Relaxed crystal structures

PbNb2O6 (Amm2), relaxed in r2SCAN:
{"group": "Amm2", "cell": {"a": 7.973, "b": 5.622, "c": 5.671}, "sites": [["Pb", "2a", 0, 0, 0], ["Nb", "4c", 0.2625, 0, 0.4794], ["O", "2a", 0, 0, 0.4304], ["O", "2b", 0.5, 0, 0.4433], ["O", "8f", 0.2395, 0.2478, 0.1925]]}

PbTa2O6 (Amm2), relaxed in r2SCAN:
{"group": "Amm2", "cell": {"a": 8.008, "b": 5.583, "c": 5.595}, "sites": [["Pb", "2a", 0, 0, 0], ["Ta", "4c", 0.2624, 0, 0.4824], ["O", "2a", 0, 0, 0.459], ["O", "2b", 0.5, 0, 0.4689], ["O", "8f", 0.2395, 0.2474, 0.2161]]}

PbMo2O7 (Cmc21), relaxed in r2SCAN:
{"group": "Cmc2_1", "cell": {"a": 17.087, "b": 5.515, "c": 5.558}, "sites": [["Pb", "4a", 0, 0.2356, 0.525], ["Mo", "8b", 0.1302, 0.252, 0.0043], ["O", "4a", 0, 0.2278, 0.9441], ["O", "8b", 0.2271, 0.2656, 0.9633], ["O", "8b", 0.1182, -0.0053, 0.2047], ["O", "8b", 0.1116, 0.4988, 0.2137]]}

PbTa2O6 (Cmm2), relaxed in r2SCAN:
{"group": "Cmm2", "cell": {"a": 15.797, "b": 7.956, "c": 3.99}, "sites": [["Pb", "4d", 0.1236, 0, 0.53], ["Ta", "4e", 0, 0.2622, 0.0068], ["Ta", "4c", 0.25, 0.25, 0.0095], ["O", "2a", 0, 0, 0.966], ["O", "2b", 0, 0.5, 0.981], ["O", "4d", 0.2471, 0, 0.9765], ["O", "8f", 0.1245, 0.2384, 0.9748], ["O", "4e", 0, 0.2391, 0.4817], ["O", "4c", 0.25, 0.25, 0.4831]]}

Pb2Nb3O9 (P4/mmm), relaxed in r2SCAN:
{"group": "P4/mmm", "cell": {"a": 3.997, "c": 12.058}, "sites": [["Pb", "2g", 0, 0, 0.1825], ["Nb", "1c", 0.5, 0.5, 0], ["Nb", "2h", 0.5, 0.5, 0.3425], ["O", "1d", 0.5, 0.5, 0.5], ["O", "2f", 0, 0.5, 0], ["O", "2h", 0.5, 0.5, 0.1659], ["O", "4i", 0, 0.5, 0.325]]}

PbRe2O6 (P4/mmm), relaxed in r2SCAN:
{"group": "P4/mmm", "cell": {"a": 3.862, "c": 7.777}, "sites": [["Pb", "1a", 0, 0, 0], ["Re", "2h", 0.5, 0.5, 0.2654], ["O", "1c", 0.5, 0.5, 0], ["O", "1d", 0.5, 0.5, 0.5], ["O", "4i", 0, 0.5, 0.2499]]}

PbTc2O6 (P4/mmm), relaxed in r2SCAN:
{"group": "P4/mmm", "cell": {"a": 3.845, "c": 7.786}, "sites": [["Pb", "1a", 0, 0, 0], ["Tc", "2h", 0.5, 0.5, 0.2658], ["O", "1c", 0.5, 0.5, 0], ["O", "1d", 0.5, 0.5, 0.5], ["O", "4i", 0, 0.5, 0.2487]]}

Pb3Tc4O12 (P4/mmm), relaxed in r2SCAN:
{"group": "P4/mmm", "cell": {"a": 3.915, "c": 15.805}, "sites": [["Pb", "1a", 0, 0, 0], ["Pb", "2g", 0, 0, 0.2659], ["Tc", "2h", 0.5, 0.5, 0.1285], ["Tc", "2h", 0.5, 0.5, 0.3847], ["O", "1c", 0.5, 0.5, 0], ["O", "2h", 0.5, 0.5, 0.2551], ["O", "1d", 0.5, 0.5, 0.5], ["O", "4i", 0, 0.5, 0.1262], ["O", "4i", 0, 0.5, 0.3752]]}

Pb3Tc4O12 (P4/mmm), relaxed in PBEsol:
{"group": "P4/mmm", "cell": {"a": 3.876, "c": 15.783}, "sites": [["Pb", "1a", 0, 0, 0], ["Pb", "2g", 0, 0, 0.2656], ["Tc", "2h", 0.5, 0.5, 0.1288], ["Tc", "2h", 0.5, 0.5, 0.3854], ["O", "1c", 0.5, 0.5, 0], ["O", "2h", 0.5, 0.5, 0.2554], ["O", "1d", 0.5, 0.5, 0.5], ["O", "4i", 0, 0.5, 0.1269], ["O", "4i", 0, 0.5, 0.3757]]}

PbMo2O6 (P4/mmm), relaxed in r2SCAN:
{"group": "P4/mmm", "cell": {"a": 3.873, "c": 7.883}, "sites": [["Pb", "1a", 0, 0, 0], ["Mo", "2h", 0.5, 0.5, 0.2649], ["O", "1c", 0.5, 0.5, 0], ["O", "1d", 0.5, 0.5, 0.5], ["O", "4i", 0, 0.5, 0.2518]]}

PbTa2O6 (P4/mmm), no spin, relaxed in r2SCAN:
{"group": "P4/mmm", "cell": {"a": 3.945, "c": 8.009}, "sites": [["Pb", "1a", 0, 0, 0], ["Ta", "2h", 0.5, 0.5, 0.2622], ["O", "1c", 0.5, 0.5, 0], ["O", "1d", 0.5, 0.5, 0.5], ["O", "4i", 0, 0.5, 0.2389]]}

PbTa2O6 (P4/mmm), relaxed in r2SCAN:
{"group": "P4/mmm", "cell": {"a": 3.945, "c": 8.009}, "sites": [["Pb", "1a", 0, 0, 0], ["Ta", "2h", 0.5, 0.5, 0.2622], ["O", "1c", 0.5, 0.5, 0], ["O", "1d", 0.5, 0.5, 0.5], ["O", "4i", 0, 0.5, 0.2389]]}
